Relaxed surfaces of CaThSi3 (Cmcm)

Miller indices refer to the conventional cell with roughly a = 4.3 Å, b = 25.4 Å, c = 4.0 Å. A slab's termination, or an adsorbate's site, needn't be the most stable one. Unless it was free, the lattice is the bulk crystal's, which may come from another functional.

A (010) slab (2 Ca, 6 Si and 2 Th atoms), relaxed in r2SCAN+rVV10:
10
Lattice="3.9796 0 0 0 4.3111 0 0 0 25.7089" pbc="T T F"
Ca 2.985 0 7.844
Si 0.995 2.156 8.522
Si 2.985 2.156 9.896
Th 0.995 0 11.127
Si 2.985 2.156 12.249
Si 0.995 2.156 13.46
Th 2.985 0 14.582
Si 0.995 2.156 15.813
Si 2.985 2.156 17.187
Ca 0.995 0 17.865

A (010) slab with Ca2Si2 beyond the crystal's formula (4 Ca, 8 Si and 2 Th atoms), relaxed in r2SCAN+rVV10:
14
Lattice="3.9796 0 0 0 4.3111 0 0 0 31.5283" pbc="T T F"
Ca 0.995 0 8.051
Si 2.985 2.156 8.747
Si 0.995 2.156 10.109
Th 2.985 0 11.295
Si 0.995 2.156 12.476
Si 2.985 2.156 13.832
Ca 0.995 0 14.576
Ca 2.985 2.156 16.952
Si 0.995 0 17.696
Si 2.985 0 19.052
Th 0.995 2.156 20.233
Si 2.985 0 21.42
Si 0.995 0 22.782
Ca 2.985 2.156 23.478

A (010) slab with Ca4Si4 beyond the crystal's formula (6 Ca, 10 Si and 2 Th atoms), relaxed in r2SCAN+rVV10:
18
Lattice="3.9796 0 0 0 4.3111 0 0 0 37.0847" pbc="T T F"
Ca 2.985 0 8.16
Si 0.995 2.156 8.881
Si 2.985 2.156 10.326
Ca 0.995 0 11.128
Ca 2.985 2.156 13.506
Si 0.995 0 14.221
Si 2.985 0 15.595
Th 0.995 2.156 16.81
Si 2.985 0 17.937
Si 0.995 0 19.147
Th 2.985 2.156 20.275
Si 0.995 0 21.49
Si 2.985 0 22.863
Ca 0.995 2.156 23.579
Ca 2.985 0 25.957
Si 0.995 2.156 26.759
Si 2.985 2.156 28.203
Ca 0.995 0 28.925

A (010) slab with CaSiTh beyond the crystal's formula (8 Ca, 22 Si and 8 Th atoms), relaxed in r2SCAN+rVV10:
38
Lattice="4.3111 0 0 0 7.9591 0 0 0 38.1665" pbc="T T F"
Ca 0 1.044 7.84
Ca 0 4.925 7.84
Si 2.156 2.984 8.681
Si 2.156 0.886 9.887
Si 2.156 5.082 9.887
Th 0 2.984 11.147
Th 0 6.964 11.206
Si 2.156 1.012 12.241
Si 2.156 4.957 12.242
Si 2.156 6.964 13.44
Si 2.156 2.984 13.452
Th 0 1.002 14.603
Th 0 4.967 14.605
Si 2.156 2.985 15.811
Si 2.156 6.965 15.787
Si 2.156 0.99 17.159
Si 2.156 4.979 17.16
Ca 0 2.983 17.906
Ca 0 6.966 17.9
Ca 2.156 0.993 20.267
Ca 2.156 4.976 20.261
Si 0 2.98 21.007
Si 0 6.969 21.008
Si 0 0.995 22.379
Si 0 4.975 22.356
Th 2.156 2.992 23.562
Th 2.156 6.957 23.563
Si 0 0.995 24.727
Si 0 4.975 24.714
Si 0 3.002 25.924
Si 0 6.947 25.925
Th 2.156 0.995 26.961
Th 2.156 4.975 27.019
Si 0 2.877 28.279
Si 0 7.073 28.279
Si 0 4.975 29.485
Ca 2.156 3.034 30.327
Ca 2.156 6.915 30.327
